Relaxed structures from a DFT study of these cases:
- bis(ethylcyclopentadienyl)ruthenium adsorbed on a full inhibitor layer of trimethoxy(propyl)silane (bound by Si(nPr)(OMe)3 + H* → SiC5H13O2* + CH4O; 2.0 per nm²) on amorphous TiO2 with 4.1 OH per nm²
- the reaction O-H* + Ru(EtCp)2 → O-Ru(EtCp)* + EtCpH (Ru(EtCp)2 = bis(ethylcyclopentadienyl)ruthenium) at a full inhibitor layer of trimethoxy(propyl)silane (bound by Si(nPr)(OMe)3 + H* → SiC5H13O2* + CH4O; 2.0 per nm²) on amorphous TiO2 with 4.1 OH per nm²
- the reaction O-[C5H13O2Si]* + Ru(EtCp)2 → O-Ru(EtCp)* + [C5H13O2Si]EtCp (Ru(EtCp)2 = bis(ethylcyclopentadienyl)ruthenium) at a full inhibitor layer of trimethoxy(propyl)silane (bound by Si(nPr)(OMe)3 + H* → SiC5H13O2* + CH4O; 2.0 per nm²) on amorphous TiO2 with 4.1 OH per nm²
- bis(ethylcyclopentadienyl)ruthenium adsorbed on a full inhibitor layer of trimethoxy(propyl)silane (bound by Si(nPr)(OMe)3 + H* → SiC5H13O2* + CH4O; 2.0 per nm²), less one molecule per cell, on amorphous TiO2 with 4.1 OH per nm²
- the reaction O-H* + Ru(EtCp)2 → O-Ru(EtCp)* + EtCpH (Ru(EtCp)2 = bis(ethylcyclopentadienyl)ruthenium) at a full inhibitor layer of trimethoxy(propyl)silane (bound by Si(nPr)(OMe)3 + H* → SiC5H13O2* + CH4O; 2.0 per nm²), less one molecule per cell, on amorphous TiO2 with 4.1 OH per nm²

They can include metastable forms and reference structures, such as a clean host or a free molecule. Learned potentials proposed many of the starting structures, and made any amorphous part.

A slab (C24H48O79RuSi2Ti36), relaxed in r2SCAN+rVV10 with the first 47 atoms held:
190
Lattice="13 0 0 -6.5 11.2583 0 0 0 30" pbc="T T F"
O 7.145 3.862 6
O -3.152 5.491 6.403
O 4.19 3.112 6.476
O 3.922 0.177 6.751
Ti 8.773 4.061 6.781
O -2.293 8.465 6.923
O 9.6 2.466 7.042
Ti 5.65 3.967 7.069
Ti -2.344 6.75 7.475
Ti 3.905 1.723 7.724
O 5.365 5.664 7.66
Ti -2.189 10.043 7.885
O -0.652 6.258 7.987
Ti 9.406 1.253 8.396
O 8.118 4.448 8.43
O 4.618 8.38 8.356
O 4.009 11.092 8.418
O 5.609 2.754 8.466
O 7.615 0.843 8.588
O 2.293 1.978 8.579
O -0.467 9.516 8.633
O -3.709 9.711 8.83
Ti 5.281 6.845 9.042
O 4.681 0.531 9.054
O -3.212 6.684 9.059
O 7.301 7.459 9.077
O 1.489 4.777 9.332
O 6.505 10.214 9.357
Ti 4.756 9.804 9.48
Ti 6.247 1.338 9.596
Ti 8.244 5.801 9.605
Ti 0.101 5.889 9.558
Ti -5.105 9.102 9.731
O 9.809 2.031 9.945
O 3.756 6.204 9.909
Ti 1.299 1.832 10.098
Ti 0.307 9.35 10.187
O 2.165 9.78 10.227
O -0.526 1.768 10.281
O 6.402 5.481 10.282
O 0.693 7.411 10.531
Ti 2.87 4.807 10.566
O -1.097 5.112 10.661
O 4.293 3.589 10.766
O 5.373 8.192 10.752
O -0.17 11.157 10.923
O 1.778 0.325 10.963
O 6.783 2.574 11.058
Ti 10.989 1.415 11.201
O 8.89 5.047 11.16
O 1.816 3.077 11.342
O -1.381 8.988 11.295
O 4.39 10.706 11.301
Ti 5.808 4.259 11.441
O -4.375 8.71 11.399
Ti -2.46 4.949 11.828
Ti 2.65 10.124 11.968
O 8.762 0.711 12.148
O 10.687 3.06 12.124
O 1.971 5.523 12.096
Ti 1.512 7.295 12.29
Ti -2.858 8.565 12.322
O 4.708 5.589 12.384
Ti 5.08 7.504 12.372
O 3.118 8.131 12.352
O 0.919 9.351 12.422
O -2.43 6.764 12.53
Ti -0.773 10.426 12.617
Ti 2.104 0.058 12.733
Ti 7.446 1.837 12.663
O -2.724 10.58 12.755
O 6.827 7.027 12.953
O 11.873 1.192 13.082
Ti 1.851 3.363 13.206
O 6.341 3.87 13.312
O -5.72 10.28 13.382
O 6.234 0.754 13.455
O 2.039 1.611 13.616
O 5.371 8.892 13.608
O -2.236 4.747 13.773
O 0.444 6.844 13.819
Ti -1.465 2.992 13.854
O 0.239 3.721 13.911
H 0.175 5.912 13.893
Ti 5.321 10.78 13.92
O -3.777 8.174 14.048
Ti 7.306 8.374 14.022
O -1.122 9.212 14.04
O 8.397 2.585 14.092
O 3.463 10.526 14.097
O 3.26 3.949 14.198
Ti 4.77 4.908 14.2
Ti -2.939 6.424 14.417
O 4.317 6.607 14.702
H 7.09 0.324 14.98
Ti 7.492 4.12 15.039
O 8.529 5.576 15.004
Ti -0.315 8.202 15.245
O 1.495 8.731 15.223
O 10.788 2.45 15.373
O -1.631 6.851 15.527
O 7.848 0.295 15.591
O 5.903 11.15 15.585
O 5.877 4.622 15.687
O 6.789 7.936 15.688
Ti 9.07 1.827 15.751
Ti 2.648 9.96 15.771
H 0.699 2.508 15.916
O -4.584 10.595 15.88
H -2.529 10.733 16.003
Ti 5.049 7.53 16.109
H 3.084 2.087 16.446
O 4.077 9.003 16.399
O 8.153 3.14 16.505
H -3.224 9.173 16.48
C -3.358 10.253 16.527
Si 0.688 0.153 16.595
H 2.222 4.44 16.711
O 9.893 0.4 16.793
H 10.863 0.391 16.776
C 0.961 1.966 16.827
O -0.562 9.022 16.878
C 2.386 2.346 17.25
H 8.174 6.173 17.433
H 5.623 0.843 17.468
H 5.329 5.659 17.532
H 0.246 2.296 17.593
C 2.51 3.83 17.572
O 4.966 6.552 17.634
H -3.35 10.563 17.577
H 10.861 3.371 17.77
H 3.53 4.102 17.848
H -2.362 7.202 17.784
O 1.804 9.67 17.818
H 7.55 8.877 17.891
H 7.221 1.007 18.142
H 2.685 1.759 18.126
H 1.559 6.902 18.143
O -6.129 10.847 18.085
H -0.118 6.287 18.271
Si 0.202 9.362 18.257
C 6.17 0.882 18.417
H 1.855 4.099 18.406
C 8.596 6.497 18.372
C 6.939 9.5 18.544
C -3.1 7.05 18.556
H 5.933 9.073 18.599
H 5.865 3.014 18.653
C 10.623 3.438 18.822
C 0.686 6.808 18.801
H 3.46 10.473 18.758
H 8.515 2.695 18.93
H 3.273 8.703 18.926
C 2.754 9.662 18.914
C 5.715 2.092 19.221
C -0.497 10.811 19.165
O 0.235 8.08 19.263
C 9.386 3.075 19.437
H -1.555 10.613 19.375
H 4.657 2.021 19.483
H 7.376 9.498 19.544
C 7.946 6.468 19.644
H -0.499 4.278 19.696
Ru 9.724 5.208 19.72
H 0.974 6.217 19.67
C -1.509 3.931 19.844
H 6.942 6.115 19.825
C -2.95 7.359 19.942
H 2.232 9.808 19.86
H -0.009 10.874 20.146
H 6.283 2.178 20.152
H -2.069 7.789 20.396
C 8.845 7 20.626
C 9.497 3.348 20.834
C -2.202 3.884 21.097
H 8.732 3.172 21.575
H 0.341 4.878 21.887
H -0.855 6.175 21.87
C 8.569 7.237 22.078
H 6.571 6.391 22.2
H 8.221 8.27 22.205
C -1.661 4.249 22.443
C -0.536 5.276 22.401
H 7.865 5.251 22.563
H -3.487 7.168 22.627
C 7.544 6.287 22.684
H -1.3 3.339 22.94
H -2.484 4.623 23.06
H -0.226 5.558 23.408
H 7.408 6.487 23.747

A slab (C24H48O79RuSi2Ti36), relaxed in r2SCAN+rVV10 with the first 47 atoms held:
190
Lattice="13 0 0 -6.5 11.2583 0 0 0 30" pbc="T T F"
O 7.145 3.862 6
O -3.152 5.491 6.403
O 4.19 3.112 6.476
O 3.922 0.177 6.751
Ti 8.773 4.061 6.781
O -2.293 8.465 6.923
O 9.6 2.466 7.042
Ti 5.65 3.967 7.069
Ti -2.344 6.75 7.475
Ti 3.905 1.723 7.724
O 5.365 5.664 7.66
Ti -2.189 10.043 7.885
O -0.652 6.258 7.987
Ti 9.406 1.253 8.396
O 8.118 4.448 8.43
O 4.618 8.38 8.356
O 4.009 11.092 8.418
O 5.609 2.754 8.466
O 7.615 0.843 8.588
O 2.293 1.978 8.579
O -0.467 9.516 8.633
O -3.709 9.711 8.83
Ti 5.281 6.845 9.042
O 4.681 0.531 9.054
O -3.212 6.684 9.059
O 7.301 7.459 9.077
O 1.489 4.777 9.332
O 6.505 10.214 9.357
Ti 4.756 9.804 9.48
Ti 6.247 1.338 9.596
Ti 8.244 5.801 9.605
Ti 0.101 5.889 9.558
Ti -5.105 9.102 9.731
O 9.809 2.031 9.945
O 3.756 6.204 9.909
Ti 1.299 1.832 10.098
Ti 0.307 9.35 10.187
O 2.165 9.78 10.227
O -0.526 1.768 10.281
O 6.402 5.481 10.282
O 0.693 7.411 10.531
Ti 2.87 4.807 10.566
O -1.097 5.112 10.661
O 4.293 3.589 10.766
O 5.373 8.192 10.752
O -0.17 11.157 10.923
O 1.778 0.325 10.963
O 6.784 2.573 11.06
Ti 10.989 1.417 11.202
O 8.891 5.047 11.16
O 1.817 3.079 11.337
O -1.381 8.988 11.295
O 4.39 10.708 11.304
Ti 5.809 4.258 11.441
O -4.371 8.707 11.398
Ti -2.46 4.951 11.83
Ti 2.647 10.13 11.969
O 10.687 3.062 12.125
O 1.97 5.521 12.098
O 8.758 0.716 12.151
Ti 1.513 7.296 12.288
O 3.117 8.133 12.347
Ti -2.854 8.566 12.324
O 4.704 5.583 12.379
Ti 5.072 7.498 12.369
O 0.918 9.353 12.423
O -2.431 6.764 12.535
Ti -0.774 10.431 12.615
Ti 2.099 0.056 12.734
Ti 7.445 1.847 12.67
O -2.725 10.583 12.754
O 6.823 7.022 12.942
O 11.87 1.192 13.085
Ti 1.846 3.372 13.199
O 6.336 3.865 13.315
O -5.734 10.271 13.358
O 6.235 0.757 13.458
O 2.026 1.616 13.602
O 5.362 8.882 13.613
O -2.24 4.746 13.776
O 0.453 6.849 13.821
Ti -1.468 2.996 13.857
O 0.234 3.73 13.901
H 0.175 5.919 13.893
Ti 5.319 10.775 13.909
Ti 7.304 8.368 14.009
O -1.123 9.214 14.036
O 8.4 2.596 14.098
O -3.779 8.176 14.051
O 3.461 10.527 14.089
O 3.253 3.945 14.202
Ti 4.765 4.899 14.198
Ti -2.943 6.422 14.421
O 4.308 6.606 14.682
H 7.098 0.334 14.972
O 8.513 5.577 14.981
Ti 7.486 4.123 15.057
Ti -0.314 8.205 15.241
O 1.497 8.735 15.228
O 10.797 2.456 15.382
O -1.617 6.854 15.512
O 7.854 0.304 15.586
O 5.916 11.143 15.575
O 5.86 4.616 15.689
O 6.787 7.942 15.68
Ti 9.079 1.837 15.753
Ti 2.645 9.97 15.767
O -4.539 10.673 15.794
H 0.73 2.528 15.855
H -2.505 11.018 15.921
Ti 5.037 7.543 16.077
H -3.031 9.362 16.252
O 4.085 9.023 16.389
C -3.276 10.412 16.402
Si 0.719 0.181 16.544
O 8.156 3.136 16.516
H 3.079 2.143 16.573
H 2.184 4.488 16.726
O 9.904 0.399 16.79
H 10.873 0.374 16.757
C 0.934 1.998 16.787
O -0.564 9.021 16.879
C 2.315 2.406 17.314
H 5.743 0.858 17.405
H 0.156 2.32 17.49
H 5.303 5.671 17.488
H -3.394 7.501 17.525
H -3.286 10.628 17.475
C 2.4 3.896 17.619
O 4.945 6.565 17.603
H 7.626 8.884 17.694
H 0.559 6.631 17.848
O 1.799 9.692 17.816
H 3.391 4.182 17.978
H -1.601 5.569 17.988
C -3.597 6.564 18.022
O -6.019 10.842 18.04
H 7.259 1.087 18.234
H 2.547 1.834 18.219
C -2.638 5.539 18.281
Si 0.194 9.381 18.253
C 6.191 0.917 18.403
H 1.675 4.171 18.39
H 10.279 2.484 18.483
C 8.143 6.131 18.536
H 7.212 6.674 18.492
C 7.178 9.5 18.475
H 5.738 3.026 18.58
H 3.689 9.634 18.633
H 6.218 9.059 18.757
C 0.764 6.86 18.902
C 2.687 9.927 18.935
C 9.706 4.466 18.967
H -0.617 3.725 19.12
C 8.333 4.84 19.117
H 1.848 6.841 19.052
C -0.508 10.843 19.138
C 5.607 2.105 19.153
H 2.677 10.985 19.196
H 4.539 1.969 19.338
O 0.223 8.119 19.284
H -5.165 9.502 19.347
H -1.578 10.664 19.303
C 10.306 3.153 19.355
H 0.291 6.089 19.511
H 7.572 4.231 19.58
H 2.367 9.321 19.785
C -1.26 3.247 19.862
H 6.095 2.235 20.124
H -0.847 2.257 20.067
H 9.67 2.685 20.114
H -0.062 10.894 20.139
Ru -3.438 6.28 20.181
H -1.214 3.846 20.773
H -2.296 8.918 20.757
H 6.395 5.992 21.086
C -2.681 8.033 21.241
H -0.849 6.778 21.472
H -4.862 8.476 21.48
C -1.911 6.892 21.618
C -4.036 7.797 21.624
C 6.36 6.245 22.147
C -2.795 5.954 22.233
C 8.881 6.503 22.236
H 6.165 7.316 22.226
H -2.522 4.991 22.64
H 5.515 5.724 22.601
H 7.798 4.78 22.81
C 7.666 5.866 22.835
H 7.609 6.14 23.896

A slab (C10H30O79Si2Ti36), relaxed in r2SCAN+rVV10 with the first 47 atoms held:
157
Lattice="13 0 0 -6.5 11.2583 0 0 0 30" pbc="T T F"
O 7.145 3.862 6
O -3.152 5.491 6.403
O 4.19 3.112 6.476
O 3.922 0.177 6.751
Ti 8.773 4.061 6.781
O -2.293 8.465 6.923
O 9.6 2.466 7.042
Ti 5.65 3.967 7.07
Ti -2.344 6.75 7.475
Ti 3.905 1.723 7.724
O 5.365 5.664 7.66
Ti -2.189 10.043 7.885
O -0.652 6.258 7.987
Ti 9.406 1.253 8.396
O 8.118 4.448 8.43
O 4.618 8.38 8.356
O 4.009 11.092 8.418
O 5.609 2.754 8.466
O 7.615 0.843 8.588
O 2.293 1.978 8.579
O -0.467 9.516 8.633
O -3.709 9.711 8.83
Ti 5.281 6.845 9.042
O 4.681 0.531 9.054
O -3.212 6.684 9.059
O 7.301 7.459 9.077
O 1.489 4.777 9.332
O 6.505 10.214 9.357
Ti 4.756 9.804 9.48
Ti 6.247 1.338 9.596
Ti 8.244 5.801 9.605
Ti 0.101 5.889 9.558
Ti -5.105 9.102 9.731
O 9.809 2.031 9.945
O 3.756 6.204 9.909
Ti 1.299 1.832 10.098
Ti 0.307 9.35 10.187
O 2.165 9.78 10.227
O -0.526 1.768 10.281
O 6.402 5.481 10.282
O 0.693 7.411 10.531
Ti 2.87 4.807 10.566
O -1.097 5.112 10.661
O 4.293 3.589 10.766
O 5.373 8.192 10.752
O -0.17 11.157 10.923
O 1.778 0.325 10.963
O 6.781 2.572 11.069
Ti 10.991 1.415 11.199
O 8.901 5.038 11.155
O 1.805 3.082 11.344
O -1.388 8.984 11.262
O 4.374 10.718 11.272
Ti 5.805 4.266 11.447
O -4.386 8.753 11.427
Ti -2.452 4.943 11.833
Ti 2.661 10.122 11.955
O 10.696 3.047 12.146
O 1.969 5.525 12.1
O 8.767 0.705 12.175
Ti 1.516 7.301 12.293
Ti -2.835 8.569 12.323
O 4.699 5.609 12.367
Ti 5.09 7.532 12.383
O 3.123 8.152 12.373
O 0.919 9.353 12.414
O -2.438 6.759 12.52
Ti -0.76 10.434 12.602
Ti 2.146 0.081 12.733
Ti 7.456 1.842 12.673
O -2.695 10.604 12.729
O 6.814 7.021 12.96
O 11.911 1.171 13.088
Ti 1.884 3.386 13.211
O 6.335 3.902 13.315
O 6.243 0.747 13.457
O 5.456 9.004 13.514
O 2.179 1.642 13.6
O -5.548 10.337 13.639
O -2.174 4.754 13.777
O 0.467 6.862 13.828
Ti -1.447 2.981 13.868
H 0.2 5.933 13.922
O -1.168 9.14 13.948
O 0.277 3.652 13.962
Ti 7.337 8.38 14.01
Ti 5.357 10.832 14.029
O 8.368 2.593 14.116
O -3.757 8.166 14.058
O 3.264 4.031 14.214
Ti 4.79 4.964 14.191
O 3.504 10.574 14.185
Ti -2.906 6.427 14.424
O 4.382 6.699 14.664
H 7.11 0.347 14.916
O 8.563 5.583 15
Ti 7.501 4.144 15.051
Ti -0.347 8.248 15.237
O 1.457 8.797 15.238
O 10.767 2.432 15.366
O 7.817 0.323 15.588
O -1.607 6.857 15.55
O 12.432 0.017 15.667
O 5.889 4.669 15.682
O 6.792 8.001 15.674
Ti 9.06 1.837 15.798
Ti 2.633 10.003 15.814
H 1.748 1.946 15.995
Ti 5.062 7.578 16.127
H -3.766 10.401 16.065
H 1.812 4.512 16.279
O 4.057 9.032 16.441
O 8.167 3.179 16.529
H -0.329 3.25 16.699
O -0.712 9.19 16.772
O 9.74 0.425 16.92
H -3.918 8.867 16.938
Si 0.287 0.282 17.034
C 1.295 1.843 16.987
C -4.001 9.949 17.035
H 5.884 0.786 17.323
C 1.41 4.374 17.284
H 10.623 0.42 17.359
C 0.535 3.127 17.356
H 0.84 5.27 17.545
H 5.34 5.667 17.497
O -5.318 10.262 17.476
O 4.969 6.555 17.614
H 2.14 1.709 17.676
O 1.638 9.658 17.828
H -3.271 10.298 17.769
H 2.259 4.306 17.969
Si -0.024 9.848 18.076
O 12.085 0.381 18.161
C 5.986 0.358 18.325
H 0.121 3.029 18.366
H -0.944 7.161 18.575
H 3.385 9.028 18.71
H 4.981 0.363 18.764
H 7.938 1.173 18.769
C 2.518 9.631 18.971
H 6.625 2.279 19.059
C 6.922 1.233 19.171
H 2.835 10.646 19.214
H 0.639 7.194 19.39
C -0.389 7.571 19.424
O -0.414 8.995 19.412
C 12.33 0.304 19.562
H 1.999 9.193 19.823
H 6.117 10.547 19.841
H 0.125 0.994 19.859
H 11.414 0.584 20.082
H -0.856 7.234 20.349
C 6.918 0.859 20.647
H 0.715 11.079 20.804
H 5.918 0.971 21.072
H 7.597 1.496 21.218

A slab (C24H48O79RuSi2Ti36), relaxed in r2SCAN+rVV10 with the first 47 atoms held:
190
Lattice="13 0 0 -6.5 11.2583 0 0 0 30" pbc="T T F"
O 7.145 3.862 6
O -3.152 5.491 6.403
O 4.19 3.112 6.476
O 3.922 0.177 6.751
Ti 8.773 4.061 6.781
O -2.293 8.465 6.923
O 9.6 2.466 7.042
Ti 5.65 3.967 7.07
Ti -2.344 6.75 7.475
Ti 3.905 1.723 7.724
O 5.365 5.664 7.66
Ti -2.189 10.043 7.885
O -0.652 6.258 7.987
Ti 9.406 1.253 8.396
O 8.118 4.448 8.43
O 4.618 8.38 8.356
O 4.009 11.092 8.418
O 5.609 2.754 8.466
O 7.615 0.843 8.588
O 2.293 1.978 8.579
O -0.467 9.516 8.633
O -3.709 9.711 8.83
Ti 5.281 6.845 9.042
O 4.681 0.531 9.054
O -3.212 6.684 9.059
O 7.301 7.459 9.077
O 1.489 4.777 9.332
O 6.505 10.214 9.357
Ti 4.756 9.804 9.48
Ti 6.247 1.338 9.596
Ti 8.244 5.801 9.605
Ti 0.101 5.889 9.558
Ti -5.105 9.102 9.731
O 9.809 2.031 9.945
O 3.756 6.204 9.909
Ti 1.299 1.832 10.098
Ti 0.307 9.35 10.187
O 2.165 9.78 10.227
O -0.526 1.768 10.281
O 6.402 5.481 10.282
O 0.693 7.411 10.531
Ti 2.87 4.807 10.566
O -1.097 5.112 10.661
O 4.293 3.589 10.766
O 5.373 8.192 10.752
O -0.17 11.157 10.923
O 1.778 0.325 10.963
O 6.774 2.573 11.053
Ti 10.989 1.412 11.197
O 8.898 5.04 11.156
O 1.815 3.082 11.337
O -1.381 8.983 11.277
O 4.377 10.713 11.279
O -4.389 8.734 11.421
Ti 5.806 4.268 11.454
Ti -2.457 4.943 11.83
Ti 2.653 10.141 11.958
O 10.687 3.047 12.135
O 1.975 5.521 12.1
O 8.755 0.714 12.152
Ti 1.523 7.304 12.289
Ti -2.843 8.565 12.317
O 4.712 5.605 12.411
Ti 5.095 7.527 12.379
O 3.128 8.143 12.385
O 0.923 9.349 12.418
O -2.432 6.756 12.523
Ti -0.758 10.429 12.612
Ti 2.149 0.099 12.732
Ti 7.437 1.856 12.671
O -2.699 10.594 12.74
O 6.816 7.025 12.971
O 11.897 1.175 13.084
Ti 1.877 3.41 13.201
O 6.393 3.867 13.287
O 6.244 0.75 13.46
O 5.436 8.985 13.536
O 2.152 1.658 13.604
O -5.567 10.346 13.595
O -2.231 4.736 13.78
O 0.455 6.849 13.813
Ti -1.467 2.98 13.86
O 0.241 3.695 13.895
H 0.178 5.919 13.88
O -3.748 8.178 14.047
Ti 7.34 8.405 13.998
O -1.137 9.171 13.994
Ti 5.332 10.826 14.012
O 8.396 2.544 14.124
O 3.232 4.04 14.235
Ti 4.781 4.959 14.245
O 3.48 10.597 14.165
Ti -2.93 6.423 14.419
O 4.41 6.614 14.83
H 7.112 0.332 14.962
Ti 7.514 4.103 15.023
O 8.537 5.588 15.021
Ti -0.323 8.21 15.235
O 1.474 8.757 15.247
O 10.791 2.415 15.382
O -1.625 6.838 15.535
O 12.435 0.027 15.638
O 7.81 0.303 15.642
H 1.059 2.444 15.689
O 5.907 4.528 15.679
O 6.885 8.102 15.694
Ti 9.078 1.81 15.803
H -3.822 9.882 15.821
Ti 2.649 9.981 15.814
H 0.964 4.955 16.187
Ti 5.169 7.627 16.23
H 3.13 0.271 16.324
O 4.098 9.101 16.408
O 8.202 3.159 16.533
C -3.755 10.564 16.671
C 0.989 2.221 16.753
O -0.678 9.081 16.826
Si 0.305 0.506 16.934
O 9.751 0.406 16.959
H 2.027 2.195 17.103
H -0.784 3.398 17.1
H 10.656 0.397 17.332
C 0.913 4.712 17.251
H 8.186 5.995 17.257
O -5.019 10.701 17.314
H -3.051 10.139 17.386
C 0.245 3.357 17.464
H 1.938 4.71 17.63
H 5.954 0.591 17.654
H 4.206 4.085 17.688
H 0.366 5.513 17.758
O 5.266 6.93 17.79
O 1.727 9.522 17.858
H 10.323 4.302 18.011
H 7.712 8.549 17.97
Si 0.082 9.582 18.149
O 12.243 0.42 18.197
C 8.18 6.37 18.269
H 5.586 3.311 18.418
H 3.603 1.788 18.52
H 0.176 3.141 18.536
C 6.045 0.043 18.599
C 4.597 3.72 18.641
C 7.936 7.739 18.649
H 3.506 8.833 18.617
H 3.352 6.356 18.8
H -1.85 7.475 18.759
H 8.095 3.603 18.86
H 10.45 2.871 19.036
C 10.204 3.936 19.032
C 2.644 9.4 18.961
H 5.7 9.756 19.006
H -1.47 11.241 19.012
H 7.964 0.864 19.154
C 3.688 2.626 19.213
H 2.962 10.394 19.281
C 5.888 10.792 19.302
H 2.683 3.008 19.408
C 8.408 5.614 19.446
O -0.148 8.512 19.372
C 8.77 4.167 19.507
Ru 6.35 6.464 19.507
C 6.949 0.82 19.563
H 6.606 1.858 19.612
C 4.717 4.859 19.595
C -1.442 7.983 19.638
H -2.072 4.457 19.663
H -6.104 10.863 19.719
C 3.657 5.934 19.756
H 2.158 8.872 19.781
H -2.14 8.772 19.941
C 8.005 7.834 20.056
H 5.165 11.085 20.065
H 4.091 2.243 20.155
H 2.755 5.554 20.266
H 8.641 3.798 20.53
H -1.354 7.267 20.456
C 8.272 6.517 20.554
C 4.454 6.891 20.611
H 7.87 8.727 20.645
C 5.547 4.875 20.734
H 4.129 7.885 20.884
C 6.968 0.249 20.976
H 6.226 4.091 21.04
H 0.817 10.473 20.993
H 5.962 0.254 21.406
C 5.379 6.148 21.381
H 7.615 0.835 21.633
H 8.381 6.24 21.593
H 5.881 6.472 22.281

A slab (C17H38O79RuSi2Ti36), relaxed in r2SCAN+rVV10 with the first 47 atoms held:
173
Lattice="13 0 0 -6.5 11.2583 0 0 0 30" pbc="T T F"
O 7.145 3.862 6
O -3.152 5.491 6.403
O 4.19 3.112 6.476
O 3.922 0.177 6.751
Ti 8.773 4.061 6.781
O -2.293 8.465 6.923
O 9.6 2.466 7.042
Ti 5.65 3.967 7.07
Ti -2.344 6.75 7.475
Ti 3.905 1.723 7.724
O 5.365 5.664 7.66
Ti -2.189 10.043 7.885
O -0.652 6.258 7.987
Ti 9.406 1.253 8.396
O 8.118 4.448 8.43
O 4.618 8.38 8.356
O 4.009 11.092 8.418
O 5.609 2.754 8.466
O 7.615 0.843 8.588
O 2.293 1.978 8.579
O -0.467 9.516 8.633
O -3.709 9.711 8.83
Ti 5.281 6.845 9.042
O 4.681 0.531 9.054
O -3.212 6.684 9.059
O 7.301 7.459 9.077
O 1.489 4.777 9.332
O 6.505 10.214 9.357
Ti 4.756 9.804 9.48
Ti 6.247 1.338 9.596
Ti 8.244 5.801 9.605
Ti 0.101 5.889 9.558
Ti -5.105 9.102 9.731
O 9.809 2.031 9.945
O 3.756 6.204 9.909
Ti 1.299 1.832 10.098
Ti 0.307 9.35 10.187
O 2.165 9.78 10.227
O -0.526 1.768 10.281
O 6.402 5.481 10.282
O 0.693 7.411 10.531
Ti 2.87 4.807 10.566
O -1.097 5.112 10.661
O 4.293 3.589 10.766
O 5.373 8.192 10.752
O -0.17 11.157 10.923
O 1.778 0.325 10.963
O 6.773 2.578 11.07
Ti 10.99 1.41 11.2
O 8.9 5.034 11.151
O -1.398 8.992 11.24
O 4.38 10.71 11.282
O 1.814 3.074 11.352
O -4.396 8.779 11.431
Ti 5.802 4.271 11.456
Ti -2.444 4.927 11.822
Ti 2.653 10.129 11.955
O 8.763 0.711 12.145
O 1.981 5.534 12.093
O 10.682 3.038 12.156
Ti 1.518 7.296 12.29
Ti -2.834 8.576 12.308
O 4.696 5.613 12.364
Ti 5.062 7.536 12.384
O 3.119 8.167 12.356
O 0.912 9.357 12.412
O -2.441 6.766 12.471
Ti -0.764 10.431 12.597
Ti 2.124 0.031 12.728
Ti 7.448 1.834 12.663
O -2.701 10.594 12.733
O 6.802 7.013 12.939
O 11.922 1.163 13.068
Ti 1.932 3.327 13.225
O 6.316 3.904 13.347
O 6.236 0.736 13.458
O 2.201 1.582 13.607
O 5.422 8.954 13.603
O -5.581 10.291 13.639
O -2.016 4.789 13.732
O 0.46 6.852 13.813
Ti -1.412 2.974 13.857
H 0.189 5.923 13.903
O -1.186 9.104 13.914
O 0.332 3.586 13.979
Ti 7.323 8.327 14.029
Ti 5.334 10.825 14.012
O 8.37 2.594 14.076
O -3.761 8.145 14.052
O 3.316 3.981 14.217
Ti 4.779 5.022 14.205
O 3.474 10.607 14.162
Ti -2.828 6.437 14.369
O 4.22 6.696 14.604
O 8.673 5.522 14.833
H 7.062 0.374 14.929
Ti 7.516 4.18 15.013
Ti -0.336 8.249 15.214
O 1.455 8.786 15.231
O 10.751 2.471 15.344
O 12.408 0.093 15.624
O 7.774 0.35 15.597
O -1.574 6.85 15.565
O 6.008 4.944 15.681
O 6.786 7.81 15.684
Ti 9.043 1.844 15.758
Ti 2.593 10.042 15.813
H 1.671 2.128 15.944
H -3.743 9.705 15.918
H 1.698 4.623 16.141
Ti 4.922 7.64 16.072
O 8.124 3.162 16.489
O 4.03 9.19 16.461
H 3.129 0.05 16.588
H -0.451 3.39 16.653
O -0.751 9.212 16.73
C -3.809 10.33 16.811
O 9.708 0.468 16.935
C 1.203 2.014 16.927
Si 0.302 0.394 16.958
C 1.298 4.536 17.154
H 10.614 0.435 17.308
C 0.431 3.289 17.288
H -3.353 7.471 17.261
O -5.157 10.437 17.254
H 0.723 5.439 17.363
Ru 6.971 6.394 17.358
O 4.902 6.71 17.509
H 2.042 1.902 17.63
H 9.423 4.822 17.575
H -3.225 9.859 17.602
H 6.048 0.776 17.805
H 2.152 4.511 17.837
O 1.578 9.625 17.835
C 8.954 6.97 17.923
C 8.832 5.569 18.082
Si -0.083 9.685 18.118
O 12.189 0.347 18.175
H 0.05 3.204 18.312
H -0.846 6.893 18.255
C 5.861 0.103 18.652
C 7.957 7.609 18.743
H 4.772 0.063 18.773
H 7.455 3.211 18.814
H 3.176 8.71 18.765
H 7.785 8.672 18.808
C 7.756 5.296 19.011
C 2.47 9.517 18.961
H 5.539 9.747 19.088
H 3.007 10.457 19.075
H 0.68 6.895 19.179
C -0.363 7.227 19.179
O -0.444 8.64 19.319
C 5.796 10.782 19.331
C 7.244 6.569 19.424
C 7.387 3.976 19.588
H -6.191 10.812 19.739
H 7.581 0.753 19.792
C 6.495 0.685 19.923
H 6.345 4.013 19.92
H 1.902 9.303 19.868
H 6.146 1.713 20.034
H -0.878 6.773 20.025
H 6.392 6.709 20.076
H 5.102 11.161 20.082
H 9.341 3.538 20.429
C 8.305 3.626 20.763
H 8.016 2.679 21.223
H 0.056 10.165 21.19
C -0.33 11.184 21.203
H -1.412 11.112 21.344
H 8.268 4.402 21.53
H 6.585 0.44 22.073
